Relaxed surfaces of V11Hf9Si10 (P4)

Miller indices refer to the conventional cell with roughly a = 8.1 Å, c = 7.1 Å. A slab's termination, or an adsorbate's site, needn't be the most stable one. Unless it was free, the lattice is the bulk crystal's, which may come from another functional.

A (001) slab (18 Hf, 20 Si and 22 V atoms), relaxed in r2SCAN with the first 20 atoms held:
60
Lattice="8.1011 0 0 0 8.1011 0 0 0 27.2877" pbc="T T F"
Si 4.845 1.605 11.844
Si 1.605 3.256 11.844
Si 6.496 4.845 11.844
Si 3.256 6.496 11.844
Si 0 0 11.907
Hf 2.405 0.818 12.668
Hf 7.283 2.405 12.668
Hf 4.051 4.051 12.652
Hf 0.818 5.696 12.668
Hf 5.696 7.283 12.668
V 0 0 14.619
Hf 4.821 1.605 14.644
Hf 1.605 3.28 14.644
Hf 6.496 4.821 14.644
Hf 3.28 6.496 14.644
Si 2.34 0.799 15.418
Si 7.302 2.34 15.418
Si 0.799 5.761 15.418
Si 5.761 7.302 15.418
Si 4.051 4.051 15.45
Hf 4.841 1.591 7.675
Hf 1.591 3.26 7.675
Hf 6.51 4.841 7.675
Hf 3.26 6.51 7.675
V 0 0 8.165
Si 2.385 0.82 8.267
Si 7.281 2.385 8.267
Si 4.051 4.051 8.316
Si 0.82 5.716 8.267
Si 5.716 7.281 8.267
V 4.051 0 10.041
V 0 4.051 10.041
V 6.471 0.78 10.081
V 0.78 1.63 10.081
V 3.196 2.432 10.062
V 5.669 3.196 10.062
V 2.432 4.905 10.062
V 4.905 5.669 10.062
V 7.322 6.471 10.081
V 1.63 7.322 10.081
V 4.051 0 17.179
V 6.486 0.769 17.231
V 0.769 1.615 17.231
V 3.196 2.417 17.217
V 5.684 3.196 17.217
V 0 4.051 17.179
V 2.417 4.905 17.217
V 4.905 5.684 17.217
V 7.333 6.486 17.231
V 1.615 7.333 17.231
Si 0 0 18.999
Si 4.849 1.599 18.95
Si 1.599 3.252 18.95
Si 6.502 4.849 18.95
Si 3.252 6.502 18.95
Hf 2.427 0.824 19.612
Hf 7.277 2.427 19.612
Hf 4.051 4.051 19.562
Hf 0.824 5.674 19.612
Hf 5.674 7.277 19.612

A (102) slab (36 Hf, 40 Si and 44 V atoms), relaxed in r2SCAN with the first 66 atoms held:
120
Lattice="8.1011 0 0 0 17.6972 0 0 0 30.4759" pbc="T T F"
Si 5.761 11.693 11.812
V 5.679 16.074 11.83
Hf 2.405 4.651 11.903
Si 3.256 2.101 12.123
Hf 6.496 9.111 12.101
V 3.204 15.358 12.145
Si 0.799 10.283 12.432
V 0.78 14.625 12.494
Hf 5.696 3.153 12.561
Hf 1.605 7.7 12.721
Si 6.496 0.59 12.787
V 6.49 13.865 12.828
Si 4.051 8.73 13.149
V 4.051 13.132 13.099
Hf 0.818 1.7 13.199
Hf 4.821 6.166 13.395
Si 1.605 16.832 13.426
V 1.611 12.437 13.455
Hf 4.051 0.187 13.846
Si 7.302 7.151 13.808
V 7.321 11.676 13.79
V 0 4.687 14.018
V 4.897 10.924 14.093
Si 4.845 15.321 14.09
Si 2.34 5.74 14.428
V 2.422 10.207 14.408
Hf 7.283 16.385 14.523
Hf 3.28 3.228 14.686
V 0 9.423 14.728
Si 0 13.876 14.793
Si 5.761 4.277 15.071
V 5.679 8.658 15.089
Hf 2.405 14.932 15.162
Hf 6.496 1.694 15.36
V 3.204 7.941 15.404
Si 3.256 12.382 15.382
Si 0.799 2.866 15.691
V 0.78 7.209 15.753
Hf 5.696 13.434 15.82
Hf 1.605 0.283 15.98
Si 6.496 10.87 16.046
V 6.49 6.448 16.087
Si 4.051 1.313 16.408
V 4.051 5.715 16.357
Hf 0.818 11.981 16.458
V 1.611 5.02 16.714
Si 1.605 9.416 16.685
Hf 4.821 16.447 16.654
V 7.321 4.259 17.049
Hf 4.051 10.468 17.105
Si 7.302 17.431 17.067
Si 4.845 7.904 17.349
V 0 14.968 17.277
V 4.897 3.507 17.352
V 2.422 2.791 17.667
Si 2.34 16.021 17.687
Hf 7.283 8.968 17.782
Hf 3.28 13.508 17.945
V 0 2.007 17.987
Si 0 6.46 18.052
V 5.679 1.241 18.348
Si 5.761 14.557 18.33
Hf 2.405 7.515 18.421
Si 3.256 4.965 18.641
Hf 6.496 11.975 18.619
V 3.204 0.525 18.663
Si 2.301 2.982 7.809
V 0.086 2.004 8.171
Hf 3.264 0.526 8.323
Si 5.746 1.521 8.434
Hf 6.489 16.694 8.97
V 0.782 4.569 9.224
V 2.879 4.905 9.161
Si 0.827 17.673 9.211
V 6.7 3.556 9.549
Hf 1.598 15.181 9.641
V 4.062 2.758 9.812
Si 4.052 16.152 9.876
V 1.566 2.297 10.156
Si 1.547 6.765 10.19
Hf 4.853 13.635 10.279
Si 7.277 14.623 10.504
V 7.291 1.402 10.559
Si 4.895 4.994 10.654
Hf 4.095 7.517 10.705
V 4.917 0.6 10.838
Si 2.397 13.146 11.142
V 2.436 17.655 11.138
Hf 7.256 6.133 11.303
V 0.011 12.401 11.331
Hf 3.282 10.635 11.506
V 8.095 16.823 11.474
Si 0.002 3.648 11.581
Si 0.788 13.144 18.896
Hf 5.659 6.024 18.994
V 0.772 17.485 19.018
Hf 1.58 10.588 19.23
Si 6.498 3.467 19.29
V 6.499 16.723 19.352
Hf 0.841 4.466 19.579
V 4.058 15.986 19.632
Si 4.017 11.594 19.731
Hf 4.802 9.078 19.795
Si 1.615 1.961 19.947
V 1.634 15.278 19.957
Hf 4.053 2.954 20.178
V 7.35 14.547 20.288
Si 7.273 10 20.388
Si 4.865 0.457 20.606
V 4.976 13.748 20.625
V 2.34 13.114 20.844
Hf 7.28 1.475 20.859
V 7.964 12.328 21.107
Si 0.031 16.716 21.309
V 5.679 11.521 21.513
Hf 2.479 17.616 21.531
Si 3.291 15.088 21.962
Hf 5.717 16.146 22.184
Si 6.441 13.599 22.651
Hf 0.769 14.61 22.706
